Relaxed structures: amorphous La41Hf38Ta21 oxide

A learned potential made each cell by melting and quenching, and DFT then relaxed it at 0 K.

A cell of the glass, with its volume free (Hf13La15O66Ta7), relaxed in r2SCAN+rVV10:
101
Lattice="11.3579 0 0 0 11.3579 0 0 0 11.3579" pbc="T T T"
O 5.388 1.659 0.047
Ta 7.101 2.748 0.081
Ta 5.505 6.877 0.377
La 6.02 10.715 0.458
O 0.416 0.559 0.65
La 10.262 9.898 0.565
Hf 0.799 5.033 0.662
O 3.433 10.674 0.664
O 2.71 4.342 0.955
O 5.624 8.573 1.085
La 2.46 8.334 1.158
O 8.651 2.586 1.33
O 7.025 6.082 1.375
O 11.286 3.343 1.522
O 6.158 3.318 1.647
O 10.374 5.725 1.608
O 8.027 10.62 1.75
O 4.436 6.158 1.935
O 9.056 8.127 1.872
O 0.263 8.724 2.024
La 3.855 1.996 2.209
O 1.414 6.241 2.314
O 5.607 0.503 2.775
Ta 2.951 5.063 2.848
Hf 9.831 3.985 2.885
Hf 6.271 5.009 2.913
Hf 10.685 7.232 3.074
Ta 8.091 9.272 3.233
La 7.658 1.351 3.305
O 2.08 3.471 3.328
O 3.162 8.736 3.355
O 7.916 4.033 3.513
O 4.562 4.118 3.584
O 2.863 0.754 3.784
O 6.383 9.172 3.815
O 10.216 5.465 4.141
O 9.968 2.401 4.163
O 8.852 10.695 4.238
O 9.123 8.01 4.384
La 4.407 10.436 4.372
O 2.774 5.945 4.555
O 6.375 5.983 4.644
La 1.088 1.949 4.698
O 0.394 7.82 4.725
Hf 2.391 7.899 4.919
O 2.046 9.803 5.689
O 7.23 1.931 5.77
La 8.389 6.012 5.815
La 10.459 9.558 5.789
La 4.573 5.372 5.987
O 4.036 7.827 6.092
O 10.651 0.793 6.155
Hf 9.166 2.237 6.152
O 4.184 3.01 6.542
O 1.424 3.68 6.46
O 9.603 4.067 6.601
O 1.826 0.974 6.794
O 4.339 10.704 6.844
O 6.589 4.329 7.203
O 7.145 7.789 7.172
O 10.153 7.67 7.38
Ta 2.531 10.549 7.369
Hf 5.868 2.378 7.46
Hf 2.489 2.617 7.749
O 0.465 10.108 7.687
O 8.964 10.115 7.701
La 11.312 4.779 7.995
La 5.152 8.57 7.975
O 6.652 0.605 8.14
Hf 11.196 0.654 8.128
O 9.204 1.599 8.103
O 1.836 6.384 8.115
O 4.834 6.13 8.297
Hf 8.563 8.148 8.527
O 2.877 9.116 8.536
O 4.153 1.835 8.74
O 0.467 2.472 8.735
O 8.505 5.999 8.682
Ta 8.195 0.006 8.976
Hf 6.626 5.185 9.067
La 0.648 8.201 9.052
O 1.893 0.256 9.156
O 2.71 4.021 9.291
O 6.163 3.131 9.437
Hf 3.163 5.993 9.562
O 10.169 0.028 9.808
O 7.392 9.777 9.77
O 6.745 7.029 10.206
O 9.844 8.219 10.206
Hf 4.165 2.984 10.366
O 10.929 4.632 10.422
O 4.018 7.538 10.622
O 7.894 1.108 10.69
O 7.879 4.289 10.666
O 4.936 5.003 10.655
O 1.572 6.568 10.837
O 1.164 9.61 10.925
La 10.411 2.322 10.982
Ta 1.972 0.067 11.064
O 2.745 1.854 11.285
La 8.939 6.318 11.279

A cell of the glass, with its volume free (Hf13La14O67Ta8), relaxed in r2SCAN+rVV10:
102
Lattice="11.1971 0 0 0 11.1971 0 0 0 11.1971" pbc="T T T"
O 0.727 5.788 0.175
La 2.261 1.928 0.343
La 8.403 6.871 0.27
O 7.568 1.323 0.57
Ta 7.442 10.212 0.612
O 4.615 2.583 0.661
La 5.221 4.845 0.669
La 3.785 9.227 0.953
La 11.166 9.561 1.15
O 5.667 10.86 1.05
O 9.354 4.735 1.248
O 0.201 3.046 1.293
Ta 2.217 6.164 1.265
O 6.837 8.537 1.257
Hf 5.836 1.608 1.744
O 2.755 4.356 1.655
O 1.788 7.925 1.918
O 8.773 10.662 1.864
O 2.175 10.806 1.914
O 4.29 6.784 2.005
O 6.843 5.989 2.095
La 9.268 2.064 2.321
O 10.143 7.877 2.529
O 6.969 2.912 2.809
O 0.892 5.702 2.757
Ta 5.857 7.415 3.037
O 10.878 0.372 3.132
Hf 1.071 3.762 3.143
O 2.078 1.932 3.19
O 5.011 9.214 3.236
O 4.723 1.104 3.278
La 8.968 5.793 3.344
Ta 1.499 0.048 3.637
Hf 0.632 7.416 3.842
O 10.421 3.474 3.926
O 1.219 9.401 3.895
O 7.599 7.856 3.967
La 9.221 9.833 4.109
O 4.776 3.761 4.31
Hf 5.119 10.748 4.576
O 5.309 6.792 4.699
Hf 3.524 2.284 4.762
O 2.178 3.849 4.79
O 3.076 0.139 4.897
O 8.372 1.975 4.887
O 10.642 5.999 4.927
O 7.085 10.529 4.911
Hf 6.595 3.261 4.976
O 2.228 7.071 4.991
O 7.987 4.717 5.148
O 10.582 8.44 5.297
O 5.726 1.434 5.627
O 0.724 0.033 5.747
Hf 9.613 3.559 5.883
La 3.614 5.433 5.923
La 6.707 8.245 6.173
La 2.267 9.046 6.218
O 4.721 9.623 6.235
O 9.327 10.948 6.225
Hf 7.555 0.803 6.569
Hf 10.31 7.029 6.693
O 11.061 2.445 6.849
O 3.417 2.57 6.807
O 5.758 4.072 6.836
Ta 10.858 0.501 7.171
O 8.145 2.805 7.175
O 9.76 5.104 7.213
O 1.901 4.773 7.481
O 0.706 7.596 7.572
O 7.123 10.13 7.556
O 8.783 7.983 7.681
O 6.128 6.759 7.816
O 3.496 7.195 7.931
Hf 1.721 2.897 8.052
O 2.649 10.102 8.142
O 6.155 1.356 8.303
La 7.708 5.011 8.327
O 8.995 0.704 8.424
Hf 4.939 3.077 8.393
O 10.849 10.094 8.398
O 1.047 0.973 8.51
La 4.865 10.556 8.646
Hf 8.789 9.796 8.717
La 1.525 6.255 9.154
Ta 4.856 6.854 9.215
O 3.255 2.412 9.341
O 4.473 4.916 9.261
Ta 1.452 10.465 9.606
Hf 7.745 1.717 9.744
O 6.593 3.39 9.736
O 0.855 3.645 9.805
O 9.676 5.584 9.93
O 4.963 8.628 9.987
O 7.265 10.784 9.959
O 9.359 2.824 10.327
O 6.51 6.242 10.378
O 1.208 8.801 10.458
O 3.119 10.961 10.514
O 8.957 9.125 10.714
Ta 10.514 4.169 10.949
O 3.325 6.586 10.865
O 0.483 0.217 10.99

A cell of the glass, with its volume free (Hf13La13O63Ta7), relaxed in r2SCAN+rVV10:
96
Lattice="11.0057 0 0 0 11.0057 0 0 0 11.0057" pbc="T T T"
Hf 9.894 3.931 0.18
O 4.606 8.127 0.224
O 9.176 6.072 0.304
O 9.605 1.912 0.513
Hf 5.053 3.53 0.726
O 0.341 9.029 0.687
O 0.812 3.804 0.794
O 6.339 1.946 0.938
O 6.092 5.293 0.931
O 2.963 10.838 0.882
La 1.328 1.577 1.274
Hf 9.696 10.08 1.324
O 3.343 3.139 1.692
Ta 5.754 7.011 1.693
O 8.764 4.194 1.776
La 2.353 8.61 1.784
O 6.279 9.092 1.78
La 5.035 0.143 1.995
O 0.145 6.381 2.009
O 9.128 8.336 1.997
Hf 9.172 6.163 2.423
O 4.078 6.66 2.433
O 0.132 0.103 2.548
O 8.478 10.91 2.638
La 2.013 4.905 2.734
La 8.009 2.211 2.778
O 5.753 3.575 2.867
O 7.141 6.746 3.046
O 3.832 9.656 3.273
La 7.777 9.139 3.906
O 6.239 0.191 4.022
O 0.955 3.083 4
O 1.252 9.11 3.978
O 9.427 4.561 4.09
O 9.623 7.116 4.293
O 9.678 1.644 4.369
Hf 0.113 0.112 4.586
Ta 5.271 3.595 4.645
O 1.489 6.372 4.563
O 3.454 4.258 4.661
O 2.104 0.344 5.012
Ta 0.289 7.747 4.985
O 6.913 2.524 5.129
Hf 3.215 9.639 5.115
Ta 10.345 3.284 5.153
O 10.005 9.601 5.234
O 4.504 1.949 5.37
O 4.623 8.041 5.499
O 5.757 5.072 5.706
La 7.981 5.731 5.683
Ta 6.163 0.807 5.819
La 2.325 2.498 5.999
La 3.465 6.171 6.226
O 7.411 7.934 6.155
O 2.115 8.334 6.249
O 0.158 1.543 6.321
O 4.724 10.455 6.344
O 7.316 10.444 6.392
O 0.481 4.31 6.461
O 9.02 3.605 6.564
O 10.795 7.448 6.792
Hf 5.811 8.735 6.978
La 9.125 9.179 7.612
O 0.548 10.139 7.627
O 6.112 1.596 7.74
O 3.699 3.849 7.681
O 8.637 5.959 7.911
Hf 10.105 4.516 8.031
O 3.346 1.116 8.107
Hf 1.231 8.315 8.106
O 5.03 7.196 8.161
Hf 0.112 0.963 8.331
O 2.297 6.483 8.326
O 9.279 0.443 8.568
Ta 4.647 2.507 8.563
O 0.287 2.95 8.801
O 6.87 9.059 8.79
O 2.843 9.089 9.232
O 10.601 8.149 9.288
O 8.74 3.74 9.509
La 7.105 5.604 9.607
O 5.986 3.408 9.703
O 10.965 5.365 9.723
Hf 3.698 7.095 9.75
La 2.039 4.334 9.777
La 7.719 1.559 9.887
Hf 3.169 10.986 9.857
O 1.279 0.673 10.008
O 3.819 2.231 10.312
O 4.129 5.222 10.325
O 5.263 10.695 10.398
Ta 6.539 9.251 10.673
O 8.139 10.241 10.927
O 1.969 6.833 10.984
Hf 10.93 7.109 10.983
O 6.961 7.425 10.985

A cell of the glass, with its volume free (Hf13La15O66Ta7), relaxed in r2SCAN+rVV10:
101
Lattice="11.3057 0 0 0 11.3057 0 0 0 11.3057" pbc="T T T"
O 8.608 4.396 0.041
Ta 3.823 6.353 0.132
Hf 10.799 4.16 0.162
La 3.38 2.87 0.32
O 1.223 5.313 0.289
O 2.524 7.728 0.26
O 7.756 0.994 0.356
O 5.973 4.435 0.501
Hf 7.45 6.102 0.543
O 8.342 7.868 0.697
O 1.841 11.094 0.803
O 5.521 6.981 0.864
O 10.016 2.658 1.297
Ta 1.613 9.324 1.353
O 3.501 5.396 1.785
O 0.43 7.545 1.756
O 10.579 5.06 2.014
O 6.293 10.778 1.975
La 0.193 1.036 2.058
O 7.436 2.691 2.221
Ta 7.687 0.699 2.312
O 9.316 11.093 2.307
O 1.719 3.07 2.383
O 7.77 5.506 2.517
O 3.108 9.061 2.512
O 4.339 2.306 2.576
La 9.652 8.641 2.594
Hf 9.165 3.909 2.791
La 5.54 8.567 2.782
O 0.493 9.907 2.785
La 1.403 5.659 2.858
La 5.533 4.552 2.954
Ta 2.892 2.475 3.735
O 10.066 2.357 3.875
O 1.874 0.79 3.955
O 7.44 8.716 4.013
O 7.612 0.676 4.276
O 5.555 6.559 4.327
O 3.388 4.29 4.376
O 9.639 4.877 4.591
La 2.083 9.604 4.725
O 6.408 3.544 4.823
O 9.986 8.04 4.79
O 4.56 9.16 4.897
O 2.385 7.228 4.962
O 1.148 3.199 5.077
Hf 9.348 1.149 5.27
O 11.015 11.112 5.305
La 8.085 6.658 5.401
O 3.293 1.995 5.68
Hf 4.343 7.311 5.701
Hf 1.188 1.253 5.938
La 6.693 10.188 5.866
Hf 10.622 3.999 6.067
O 8.61 2.755 6.333
Hf 2.785 4.01 6.331
Hf 10.08 9.38 6.38
O 0.997 5.171 6.527
Ta 6.676 3.139 6.565
O 0.684 8.689 6.558
O 8.763 11.026 6.59
O 10.776 1.97 6.75
O 8.359 8.392 6.931
O 3.473 5.82 6.991
O 2.143 11.212 7.013
O 6.427 1.324 7.051
Hf 1.632 7.01 7.074
O 5.674 7.531 7.215
O 4.776 3.493 7.286
O 3.168 8.411 7.329
O 7.238 4.829 7.355
O 9.78 5.279 7.351
O 5.231 10.349 7.578
O 1.793 2.757 7.657
La 4.125 1.11 7.903
O 10.313 9.616 8.365
La 8.993 1 8.636
La 5.332 5.428 8.621
Ta 4.675 8.811 8.614
La 1.295 9.871 8.932
Hf 8.846 4.79 9.034
O 1.183 7.31 8.998
O 0.016 0.643 9.293
Ta 0.919 2.226 9.331
O 7.725 3.045 9.288
O 10.542 3.395 9.411
La 8.525 8.528 9.438
O 7.874 10.722 9.58
O 2.671 1.563 9.739
O 7.483 6.164 9.737
O 4.217 7.176 9.667
O 3.72 10.073 9.673
O 6.194 8.822 9.766
O 10.22 5.993 10.263
O 3.698 4.788 10.353
O 5.4 1.89 10.605
La 5.955 10.887 10.843
Hf 0.51 7.051 10.876
O 0.314 9.091 11.034
O 0.964 2.708 11.185
Hf 7.105 2.864 11.247

A cell of the glass, with its volume free (Hf13La15O66Ta7), relaxed in r2SCAN+rVV10:
101
Lattice="11.3577 0 0 0 11.3577 0 0 0 11.3577" pbc="T T T"
Ta 6.475 2.69 0.103
Hf 5.925 8.866 0.092
O 10.599 9.039 0.067
O 0.648 2.053 0.543
Ta 1.684 3.815 0.554
La 11.233 6.682 0.631
Hf 1.085 9.806 0.6
O 7.318 7.451 0.787
O 3.196 2.718 0.927
O 4.419 7.813 0.903
Ta 7.761 5.639 1.008
O 2.126 5.674 1.017
O 8.014 3.573 1.185
La 8.846 10.495 1.464
O 2.824 10.554 1.471
O 5.65 2.112 1.633
O 6.411 10.121 1.714
O 9.704 1.36 1.823
O 9.44 5.965 1.993
O 1.107 8.163 1.979
O 0.159 10.757 2.336
Hf 0.318 1.633 2.529
O 1.089 3.676 2.486
La 3.203 7.278 2.836
O 9.556 8.688 2.79
O 7.03 5.802 2.895
La 3.967 2.708 3.118
O 4.403 5.17 3.118
O 2.142 1.223 3.325
Hf 0.047 9.06 3.535
Hf 3.072 10.779 3.548
O 4.465 9.212 3.559
Ta 6.213 10.044 3.628
La 8.369 2.254 3.678
Hf 8.627 7.105 3.695
O 7.118 8.403 3.7
O 7.883 11.259 3.718
O 4.869 0.383 3.862
O 10.675 2.478 4.05
O 6.224 3.311 4.309
La 11.311 4.707 4.321
Ta 5.84 5.11 4.341
O 10.932 7.132 4.267
O 1.996 9.105 4.287
O 8.97 5.036 4.583
O 2.039 5.765 4.77
O 10.808 9.666 5.396
O 6.737 6.284 5.575
O 6.433 10.074 5.637
O 2.84 11.131 5.606
O 4.462 5.07 5.754
O 8.816 7.697 5.784
O 3.932 7.617 6.006
O 8.853 1.525 6.07
La 8.626 10.555 6.081
Hf 10.794 7.793 6.277
Ta 2.942 5.968 6.368
Hf 2.76 9.301 6.379
La 4.974 0.534 6.451
Hf 8.488 5.653 6.454
O 1.412 7.57 6.706
O 10.53 5.75 6.801
O 4.47 2.6 6.934
La 5.981 8.167 7.306
O 2.35 4.408 7.377
O 4.364 9.816 7.424
O 7.818 4.069 7.458
Hf 8.561 2.187 7.919
O 6.895 0.974 7.954
O 10.742 8.689 8.1
O 1.715 9.794 8.074
O 7.798 6.58 8.174
O 7.729 9.622 8.185
La 0.62 0.536 8.546
O 10.525 2.734 8.524
O 2.703 6.828 8.547
Hf 3.804 3.29 8.574
La 0.418 4.646 8.715
O 5.099 4.938 8.786
O 2.582 1.634 8.927
Ta 1.264 8.07 8.88
O 9.244 0.603 9.175
Hf 7.046 5.018 9.256
Hf 7.27 11.139 9.55
O 11.339 6.782 9.595
La 8.998 8.087 9.66
O 7.775 3.18 9.776
O 5.775 7.647 9.791
O 5.06 2.439 10.149
O 2.472 4.21 10.115
O 5.415 10.589 10.347
O 1.25 11.141 10.514
O 8.637 5.717 10.612
La 3.94 6.269 10.569
O 1.906 8.391 10.627
O 7.876 9.681 10.851
La 3.534 0.655 10.965
La 9.748 2.495 11.092
O 11.302 4.398 11.092
O 7.515 1.086 11.241
O 6.188 4.823 11.288
